Relaxed surfaces of Ti2ReB2 (P4/mbm)

Miller indices refer to the conventional cell with roughly a = 5.9 Å, c = 3.2 Å. A slab's termination, or an adsorbate's site, needn't be the most stable one. Unless it was free, the lattice is the bulk crystal's, which may come from another functional.

A (201) slab (20 B, 10 Re and 20 Ti atoms), relaxed in r2SCAN:
50
Lattice="5.927 0 0 0 8.6729 0 0 0 24.2925" pbc="T T F"
B 3.679 2.709 7.478
B 5.211 7.046 7.478
Ti 4.093 0.392 7.57
Ti 4.798 4.729 7.57
Re 5.883 2.284 7.869
Re 3.007 6.62 7.869
Ti 1.948 4.149 8.137
Ti 1.015 8.486 8.137
B 2.313 1.854 8.164
B 0.65 6.19 8.164
B 5.285 0.71 9.516
B 3.605 5.046 9.516
Ti 4.033 2.712 9.728
Ti 4.858 7.048 9.728
Re 2.966 0.262 9.953
Re 5.925 4.598 9.953
Ti 1.076 2.156 10.268
Ti 1.888 6.493 10.268
B 2.316 4.175 10.444
B 0.648 8.512 10.444
B 5.294 3.03 11.676
B 3.597 7.367 11.676
Ti 4.867 0.712 11.851
Ti 4.023 5.048 11.851
Re 2.964 2.597 12.146
Re 0 6.934 12.146
Ti 1.904 0.146 12.441
Ti 1.06 4.483 12.441
B 0.633 2.164 12.616
B 2.33 6.501 12.616
B 3.611 1.019 13.849
B 5.279 5.356 13.849
Ti 4.851 3.038 14.025
Ti 4.039 7.375 14.025
Re 0.002 0.596 14.34
Re 2.961 4.933 14.34
Ti 1.894 2.483 14.564
Ti 1.069 6.819 14.564
B 2.322 0.148 14.776
B 0.642 4.484 14.776
B 3.614 3.341 16.128
B 5.277 7.677 16.128
Ti 3.979 1.045 16.155
Ti 4.912 5.382 16.155
Re 0.044 2.911 16.424
Re 2.92 7.247 16.424
Ti 1.129 0.466 16.722
Ti 1.834 4.802 16.722
B 2.248 2.485 16.815
B 0.716 6.822 16.815

A (211) slab (24 B, 12 Re and 24 Ti atoms), relaxed in r2SCAN with the first 20 atoms held:
60
Lattice="6.7195 0 0 -2.9831 8.1438 0 0 0 26.2446" pbc="T T F"
B 4.303 1.413 11.426
Ti 3.934 3.755 11.415
B -1.294 7.378 11.561
Ti 3.17 8.093 11.697
Re -0.369 2.631 11.781
Ti -0.172 5.312 11.865
B 4.292 6.027 12.002
Ti 2.047 1.507 12.148
B 1.678 3.848 12.136
Re 0.753 7.66 12.798
Ti 2.442 5.67 13.447
B 2.812 3.328 13.459
B 0.198 1.149 13.593
Ti 4.661 1.864 13.73
Re 4.859 4.546 13.814
Ti -1.663 7.227 13.898
B 2.8 7.942 14.034
Ti 0.556 3.422 14.181
B 0.186 5.763 14.169
Re 2.245 1.431 14.83
Ti -2.832 8.069 7.424
B 4.449 5.725 7.525
B 1.73 3.486 7.665
Ti -0.486 4.205 7.693
Ti 2.898 1.5 7.85
Re -0.425 6.947 7.766
B 0.688 2.188 7.974
Ti 2.019 5.755 8.084
B 1.631 8.057 8.093
Re 3.73 3.882 8.654
Ti 5.428 1.835 9.303
B 2.804 7.607 9.381
B 0.203 5.456 9.515
Re 1.131 0.689 9.716
Ti -2.055 6.173 9.725
Ti 1.324 3.377 9.893
B -0.935 4.1 9.952
B 3.187 1.927 10.097
Ti 0.556 7.723 10.128
Re 2.243 5.737 10.762
B 1.301 5.247 15.504
Ti 0.937 7.598 15.476
B 5.425 3.081 15.639
Ti 3.175 3.793 15.706
Ti -0.192 1.015 15.872
Re 3.358 6.482 15.862
B 4.273 1.713 16.069
B -1.311 7.719 16.205
Ti -0.942 5.35 16.25
Re 0.755 3.35 17.008
Ti 2.428 1.403 17.531
B -0.166 7.174 17.601
Ti 1.681 5.731 17.721
Re 4.878 0.249 17.849
B 3.923 4.98 17.762
Ti 4.975 2.91 17.905
B 2.789 3.67 17.96
B 0.043 1.474 18.091
Ti -2.455 7.301 18.15
Re -0.787 5.362 18.687

A (111) slab (20 B, 10 Re and 20 Ti atoms), relaxed in r2SCAN with the first 20 atoms held:
50
Lattice="6.7195 0 0 1.4916 6.5519 0 0 0 27.1342" pbc="T T F"
Ti 1.32 1.799 11.491
Re 3.736 2.981 11.491
Ti 6.153 4.164 11.491
Re 7.842 6.257 11.491
B 5.783 1.934 12.206
Ti 3.934 0.458 12.402
B 4.303 4.952 12.754
B 3.169 6.373 12.754
Ti 2.047 4.314 13.105
B 6.917 2.839 13.302
Ti 6.548 0.609 14.017
Re 2.245 1.791 14.017
Ti 4.661 2.973 14.017
Re 6.35 5.067 14.017
B 4.292 0.744 14.732
Ti 3.934 5.82 14.928
B 2.812 3.762 15.28
B 1.678 5.183 15.28
Ti 7.275 3.124 15.631
B 5.426 1.648 15.828
Ti 6.845 2.781 7.478
B 5.792 0.872 7.857
B 4.75 2.178 7.857
Ti 3.613 0.202 8.103
B 3.29 5.306 8.373
Re 1.114 0.847 8.898
Ti 2.835 2.97 8.921
Re 5.179 4.174 8.898
Ti 7.63 5.381 8.921
B 7.291 3.137 9.637
Ti 5.446 1.665 9.965
B 3.172 1.023 10.217
B 5.807 6.141 10.217
Ti 3.558 5.52 10.62
B 1.697 4.035 10.736
Ti 3.167 1.776 16.547
Ti 6.541 5.97 16.547
Re 0.748 0.603 16.56
Re 4.859 3.871 16.56
B 4.274 6.092 17.26
Ti 2.425 4.616 17.387
B 1.309 2.574 17.847
B 6.906 3.981 17.847
Ti 5.758 1.914 18.149
B 3.926 0.452 18.437
Ti 1.666 0.556 18.975
Re 3.314 2.792 19.037
Ti 5.017 4.777 18.975
Re 7.564 5.887 19.037
B 2.573 4.734 19.629

A (301) slab (28 B, 14 Re and 28 Ti atoms), relaxed in r2SCAN:
70
Lattice="5.927 0 0 0 11.1952 0 0 0 26.685" pbc="T T F"
B 3.69 8.211 7.599
Ti 2.058 9.945 7.919
Re 5.798 8.175 8.003
Ti 4.064 6.035 8.053
B 5.217 4.095 8.306
B 2.243 7.694 8.319
Ti 0.983 5.665 8.664
Re 2.995 3.777 8.771
Ti 4.822 1.848 8.852
B 3.639 11.064 9.138
B 0.645 3.424 9.163
Ti 1.931 1.433 9.523
Re 0.024 10.677 9.521
Ti 4.041 8.831 9.725
B 5.29 6.81 9.843
B 2.321 10.384 10.124
Ti 1.071 8.392 10.347
Re 2.952 6.452 10.373
Ti 4.86 4.554 10.523
B 3.606 2.556 10.7
B 0.645 6.135 10.927
Re 5.925 2.202 11.21
Ti 1.885 4.124 11.158
Ti 4.025 0.314 11.356
B 5.296 9.514 11.561
B 2.317 1.879 11.785
Ti 1.065 11.077 12.017
Re 2.959 9.175 12.11
Ti 4.865 7.262 12.155
B 3.596 5.252 12.371
B 0.646 8.84 12.638
Ti 1.903 6.824 12.842
Re 5.925 4.917 12.919
Ti 4.026 3.01 12.992
B 5.287 1.007 13.22
B 2.323 4.577 13.465
Ti 1.062 2.574 13.693
Re 2.962 0.667 13.766
Ti 4.866 9.956 13.842
B 3.609 7.939 14.047
B 0.633 0.332 14.314
Ti 1.902 9.518 14.53
Re 5.922 7.604 14.575
Ti 4.028 5.703 14.668
B 5.281 3.705 14.9
B 2.333 7.265 15.124
Ti 1.062 5.27 15.329
Ti 4.849 1.46 15.527
Re 2.961 3.382 15.475
B 3.608 10.644 15.758
B 0.642 3.028 15.984
Ti 1.896 1.03 16.162
Ti 4.034 8.387 16.338
Re 5.915 10.327 16.312
B 5.285 6.395 16.561
B 2.326 9.969 16.842
Ti 1.077 7.948 16.96
Ti 4.895 4.152 17.162
Re 2.988 6.102 17.164
B 3.609 2.16 17.522
B 0.675 5.716 17.547
Ti 1.859 3.736 17.833
Re 0.031 1.807 17.914
Ti 3.946 11.115 18.021
B 2.254 1.489 18.379
B 5.206 9.085 18.366
Ti 1.101 10.744 18.632
Re 2.834 8.604 18.682
Ti 5.021 6.835 18.766
B 0.726 8.568 19.086

A (211) slab (48 B, 24 Re and 48 Ti atoms), relaxed in r2SCAN:
120
Lattice="8.6729 0 0 -4.0505 12.6191 0 0 0 26.8941" pbc="T T F"
Re 4.483 12.595 7.556
Ti -0.142 5.452 8.07
Ti 2.117 11.687 8.093
B 6.178 5.769 8.178
B -0.252 12.023 8.162
B 2.67 2.765 8.309
Ti 4.142 4.599 8.344
B 5.015 9.055 8.293
Ti -2.215 10.852 8.336
Re 6.669 3.59 8.401
Re 0.27 9.854 8.415
Ti 0.401 2.424 8.527
Ti 2.708 8.657 8.492
B 4.15 10.553 8.482
B 7.062 1.191 8.63
B 1.849 4.208 8.632
Ti 4.698 1.678 8.708
B 0.644 7.576 8.749
Ti -1.644 7.98 8.732
Re 2.312 0.721 9.239
Re 4.667 7.065 9.307
Ti 2.175 6.159 9.943
B 6.156 0.31 10.028
B -0.178 6.627 10.034
Ti 4.455 12.45 9.985
B 5.052 3.497 10.154
B -1.316 9.803 10.19
Re 0.262 4.282 10.374
Ti 6.498 5.372 10.383
Re 2.559 10.56 10.372
Ti 0.118 11.674 10.383
Ti 2.724 3.167 10.539
Ti 5.019 9.476 10.543
B 4.174 5.039 10.598
B -2.203 11.346 10.609
B 0.709 1.909 10.741
B 3.023 8.224 10.739
Ti 7.056 2.383 10.759
Ti 0.685 8.694 10.789
Re 4.613 1.485 11.391
Re -1.756 7.802 11.42
B 2.153 7.336 12.05
Ti 2.16 0.584 12.057
B -0.154 1.038 12.07
Ti 4.474 6.894 12.073
B -1.303 4.24 12.224
B 1.006 10.55 12.223
Ti 0.141 6.117 12.337
Ti 2.45 12.421 12.341
Re 2.595 5.016 12.41
Re 4.904 11.317 12.432
Ti 5.048 3.909 12.521
Ti -1.321 10.219 12.526
B 6.488 5.778 12.68
B 0.127 12.09 12.671
B 3.04 2.665 12.791
Ti 0.709 3.118 12.787
B 5.342 8.979 12.805
Ti 3.017 9.426 12.8
Re 6.933 2.226 13.439
Re 0.573 8.535 13.455
Ti 4.489 1.334 14.095
B 2.163 1.782 14.089
Ti -1.876 7.643 14.107
B 4.466 8.096 14.103
B 1.017 4.982 14.214
B 3.328 11.29 14.223
Ti 0.154 0.542 14.368
Ti 2.458 6.852 14.373
Re 4.91 5.745 14.484
Re -1.449 12.063 14.462
Ti -1.308 4.644 14.558
Ti 1.005 10.959 14.554
B 6.5 0.211 14.671
B 0.136 6.521 14.67
B 5.353 3.425 14.844
Ti 3.032 3.866 14.821
B -1.013 9.723 14.824
Ti 5.346 10.177 14.837
Re 0.589 2.959 15.474
Re 2.893 9.275 15.503
Ti 6.821 2.066 16.106
Ti 0.45 8.378 16.135
B 4.482 2.536 16.155
B -1.877 8.852 16.154
B 3.332 5.721 16.296
B -3.015 12.034 16.285
Ti 2.487 1.285 16.351
Ti 4.782 7.594 16.355
Re 4.947 0.2 16.522
Ti 1.008 5.388 16.511
Re -1.429 6.479 16.52
Ti 3.337 11.706 16.512
B 0.149 0.958 16.704
B 2.454 7.264 16.741
B -0.989 4.134 16.86
B 1.35 10.451 16.866
Ti -1 10.93 16.91
Ti 5.331 4.602 16.951
Re 2.839 3.696 17.587
Re 5.194 10.039 17.655
B 6.861 3.185 18.145
Ti 0.477 2.781 18.162
Ti 2.808 9.083 18.186
B 5.656 6.552 18.262
B 0.444 9.57 18.264
B 3.356 0.208 18.412
Ti 4.797 2.103 18.402
Ti -1.568 8.336 18.368
Re 7.236 0.907 18.479
Re 0.836 7.171 18.494
B 2.491 1.706 18.602
Ti 3.363 6.162 18.55
B 4.836 7.996 18.586
Ti -3.003 12.528 18.558
B 1.328 4.992 18.716
B 3.708 11.357 18.732
Ti -1.025 5.308 18.824
Ti 1.338 11.693 18.801
Re -1.028 10.785 19.338
